Relaxed point defects in Pb2ZrTiO6 (I4mm)

Each is one defect in a periodic cell, named by the atoms that it adds and removes. Nearby atoms may have rearranged, and its site needn't be the most stable one. Unless it was free, the lattice is the bulk crystal's, which may come from another functional.

One Pb vacancy (O48Pb15Ti8Zr8), relaxed in r2SCAN:
79
Lattice="-11.3569 0 0 0 -11.3569 0 5.6784 5.6784 8.4283" pbc="T T T"
Pb 0 -2.839 0.037
Pb -8.515 -11.319 0.052
Pb -2.841 -11.319 0.052
Pb -5.678 -8.518 0.083
Pb -8.515 -5.716 0.052
Pb -2.841 -5.716 0.052
Pb -5.678 -2.839 0.062
O -7.091 -9.889 1.536
O -4.266 -9.889 1.536
O -7.091 -7.147 1.536
O -4.266 -7.147 1.536
O -9.911 -4.204 1.516
O -1.446 -4.204 1.516
O -9.911 -1.475 1.516
O -1.446 -1.475 1.516
O -7.15 -4.221 1.582
O -4.207 -4.221 1.582
O -7.15 -1.457 1.582
O -4.207 -1.457 1.582
O -9.767 -9.984 1.692
O -1.59 -9.984 1.692
O -9.767 -7.051 1.692
O -1.59 -7.051 1.692
Zr 0 -5.766 1.818
Zr 0 0.088 1.818
Ti -8.56 -8.518 1.867
Ti -2.797 -8.518 1.867
Zr -5.678 -5.676 1.917
Ti -8.554 -2.839 1.867
Ti -2.803 -2.839 1.867
Zr -5.678 -0.003 1.917
O -8.432 -8.518 3.697
O -2.924 -8.518 3.697
O -8.579 -2.839 3.678
O -2.777 -2.839 3.678
O -5.678 -5.71 3.849
O 0 -5.598 3.784
O 0 -0.081 3.784
O -5.678 0.032 3.849
Pb -2.81 -5.673 4.212
Pb 2.81 -5.673 4.212
Pb 0 -2.839 4.235
Pb -2.81 -0.006 4.212
Pb 2.81 -0.006 4.212
Pb 0 2.839 4.243
Pb -5.678 -2.839 4.304
Pb -5.678 2.839 4.253
O -1.365 -7.066 5.702
O 1.365 -7.066 5.702
O -1.365 1.388 5.702
O 1.365 1.388 5.702
O -7.059 -7.048 5.806
O -4.298 -7.048 5.806
O -7.062 -4.299 5.76
O -4.295 -4.299 5.76
O -1.388 -4.306 5.795
O 1.388 -4.306 5.795
O -7.062 -1.38 5.76
O -4.295 -1.38 5.76
O -1.388 -1.373 5.795
O 1.388 -1.373 5.795
O -7.059 1.369 5.806
O -4.298 1.369 5.806
Ti -5.678 -5.661 6.135
Ti 0 -5.669 6.078
Ti -5.678 -0.017 6.135
Ti 0 -0.01 6.078
Zr -2.851 2.839 6.093
Zr 2.851 2.839 6.093
Zr -2.864 -2.839 6.177
Zr 2.864 -2.839 6.177
O -5.678 -5.707 7.926
O 0 -5.75 7.877
O -5.678 0.029 7.926
O 0 0.071 7.877
O -2.762 2.839 8.029
O 2.762 2.839 8.029
O -2.787 -2.839 8.096
O 2.787 -2.839 8.096
